Relaxed surfaces of SiMo4Se8 (F-43m)

Miller indices refer to the conventional cell with roughly a = 10.1 Å. A slab's termination, or an adsorbate's site, needn't be the most stable one. Unless it was free, the lattice is the bulk crystal's, which may come from another functional.

A (100) slab (12 Mo, 24 Se and 3 Si atoms), relaxed in r2SCAN+rVV10:
39
Lattice="7.1799 0 0 0 7.1799 0 0 0 27.5156" pbc="T T F"
Se 0 1.931 7.216
Se 0 5.248 7.216
Se 3.59 1.651 7.361
Se 3.59 5.529 7.361
Mo 1.42 0 7.796
Mo 5.759 0 7.796
Si 3.59 3.59 8.631
Mo 0 1.431 9.677
Mo 0 5.749 9.677
Se 1.676 3.59 10.019
Se 5.504 3.59 10.019
Se 1.951 0 10.144
Se 5.229 0 10.144
Se 3.59 1.627 12.367
Se 0 1.913 12.407
Se 0 5.267 12.407
Se 3.59 5.553 12.367
Mo 2.178 3.59 12.759
Mo 5.002 3.59 12.759
Si 0 0 13.758
Mo 3.59 2.178 14.756
Mo 3.59 5.002 14.756
Se 1.913 0 15.109
Se 5.267 0 15.109
Se 1.627 3.59 15.148
Se 5.553 3.59 15.148
Se 0 1.951 17.372
Se 0 5.229 17.372
Se 3.59 1.676 17.497
Se 3.59 5.504 17.497
Mo 1.431 0 17.839
Mo 5.749 0 17.839
Si 3.59 3.59 18.885
Mo 0 1.42 19.72
Mo 0 5.759 19.72
Se 1.651 3.59 20.155
Se 5.529 3.59 20.155
Se 1.931 0 20.299
Se 5.248 0 20.299

A (511) slab (24 Mo, 48 Se and 6 Si atoms), relaxed in r2SCAN+rVV10 with the first 34 atoms held:
78
Lattice="7.1799 0 0 -3.59 18.654 0 0 0 27.5664" pbc="T T F"
Se 1.679 4.468 11.441
Se 5.501 4.468 11.441
Mo 0 6.664 11.693
Si 3.59 11.745 12.095
Mo -1.409 15.471 12.113
Mo 1.409 15.471 12.113
Se 3.59 17.183 12.229
Se 0 17.471 12.269
Se 1.967 7.912 12.456
Se 5.213 7.912 12.456
Mo 0 9.375 12.46
Se 3.59 1.94 13.152
Se 0 2.207 13.269
Se -1.679 11.377 13.395
Se 1.679 11.377 13.395
Mo 0 13.573 13.647
Si 0 0 14.049
Mo 2.181 3.726 14.067
Mo 4.999 3.726 14.067
Se 0 5.438 14.183
Se 3.59 5.726 14.223
Se -1.967 14.821 14.41
Se 1.967 14.821 14.41
Mo 0 16.284 14.414
Se 3.59 8.849 15.107
Se 0 9.115 15.223
Se -1.679 18.286 15.349
Se 1.679 18.286 15.349
Mo 3.59 1.828 15.601
Si 0 6.909 16.003
Mo 2.181 10.634 16.022
Mo 4.999 10.634 16.022
Se 0 12.347 16.137
Se 3.59 12.635 16.177
Se 3.59 18.572 7.235
Se 3.59 0.252 7.406
Mo 1.407 1.658 8.312
Mo 5.773 1.658 8.312
Se 0 3.676 8.282
Se 3.59 3.359 8.361
Si 0 17.375 9.029
Se 0 6.827 9.183
Se 3.59 7.072 9.373
Se -1.88 16.294 9.497
Se 1.88 16.294 9.497
Mo 3.59 18.41 9.746
Si 3.59 4.876 10.106
Mo -1.418 8.55 10.226
Mo 1.418 8.55 10.226
Se 0 10.563 10.245
Se 3.59 10.25 10.299
Mo 0 2.526 10.514
Se 1.943 1.016 10.579
Se 5.237 1.016 10.579
Se 0 13.695 11.158
Se 3.59 13.905 11.318
Mo 3.59 4.586 16.309
Se 1.643 3.109 16.419
Se 5.537 3.109 16.419
Se 3.59 15.822 16.925
Se 0 15.998 17.199
Se 1.924 6.554 17.281
Se 5.256 6.554 17.281
Mo 3.59 8.74 17.483
Se 3.59 0.515 18.028
Si 0 13.783 17.979
Mo -2.153 17.54 17.96
Mo 2.153 17.54 17.96
Se 0 0.959 18.25
Mo 3.59 11.451 18.252
Se -1.642 9.95 18.381
Se 1.642 9.95 18.381
Se -1.931 13.407 19.229
Se 1.931 13.407 19.229
Mo 3.59 15.552 19.308
Mo 3.59 18.095 20.11
Se -1.617 16.709 20.332
Se 1.617 16.709 20.332

A (111) slab (8 Mo, 16 Se and 2 Si atoms), relaxed in r2SCAN+rVV10 with the first 10 atoms held:
26
Lattice="7.1799 0 0 -3.59 6.218 0 0 0 25.0991" pbc="T T F"
Se 0 4.145 10.812
Se 1.623 0.937 11.024
Se 5.557 0.937 11.024
Se 3.59 4.344 11.024
Mo 3.59 2.073 11.947
Si 0 4.145 13.152
Se 0 0 13.675
Se 3.59 0.134 13.933
Se 1.911 3.042 13.933
Se 5.269 3.042 13.933
Se 3.59 2.073 7.754
Se 0 2.19 8.09
Se -1.693 5.123 8.09
Se 1.693 5.123 8.09
Si 0 0 8.319
Mo 3.59 0.446 9.633
Mo 2.182 2.886 9.633
Mo 4.998 2.886 9.633
Mo 1.429 0.825 15.496
Mo 5.751 0.825 15.496
Mo 3.59 4.568 15.496
Se 3.59 2.073 16.578
Se 0 2.313 16.962
Se -1.587 5.061 16.962
Se 1.587 5.061 16.962
Mo 0 0 17.586

A (311) slab (16 Mo, 32 Se and 4 Si atoms), relaxed in r2SCAN+rVV10 with the first 20 atoms held:
52
Lattice="7.1799 0 0 -3.59 11.9065 0 0 0 27.3632" pbc="T T F"
Mo -1.409 9.084 11.547
Mo 1.409 9.084 11.547
Se 3.59 10.754 11.942
Se 0 11.032 12.029
Se 1.679 4.836 12.14
Se 5.501 4.836 12.14
Mo 0 6.96 12.749
Se 3.59 2.061 13.413
Se 0 2.305 13.572
Se -1.967 8.066 13.706
Se 1.967 8.066 13.706
Si 0 0 13.979
Mo 0 9.509 13.95
Mo 2.181 3.672 14.609
Mo 4.999 3.672 14.609
Se 0 5.342 15.003
Se 3.59 5.619 15.09
Se -1.679 11.33 15.201
Se 1.679 11.33 15.201
Mo 3.59 1.548 15.81
Se 0 1.033 7.243
Se 3.59 1.334 7.461
Mo 1.408 2.572 8.592
Mo 5.772 2.572 8.592
Si 0 11.469 8.813
Se 3.59 4.23 8.924
Se 0 4.566 8.892
Se -1.879 10.325 9.101
Se 1.879 10.325 9.101
Mo 0 0.462 9.695
Se 0 7.49 10.313
Se 3.59 7.686 10.5
Se 1.943 1.568 10.724
Se 5.237 1.568 10.724
Mo 0 3.068 10.908
Si 3.59 5.436 10.901
Se 3.59 8.644 16.354
Se 0 8.774 16.65
Se 1.637 2.669 16.821
Se 5.543 2.669 16.821
Mo 3.59 4.135 16.953
Si 0 6.46 17.053
Mo -2.152 10.17 17.656
Mo 2.152 10.17 17.656
Se 0 11.766 17.99
Se 1.932 5.893 18.235
Se 5.248 5.893 18.235
Se 0 0.261 18.281
Mo 3.59 7.99 18.662
Se -1.616 8.965 19.862
Se 1.616 8.965 19.862
Mo 3.59 10.368 19.867
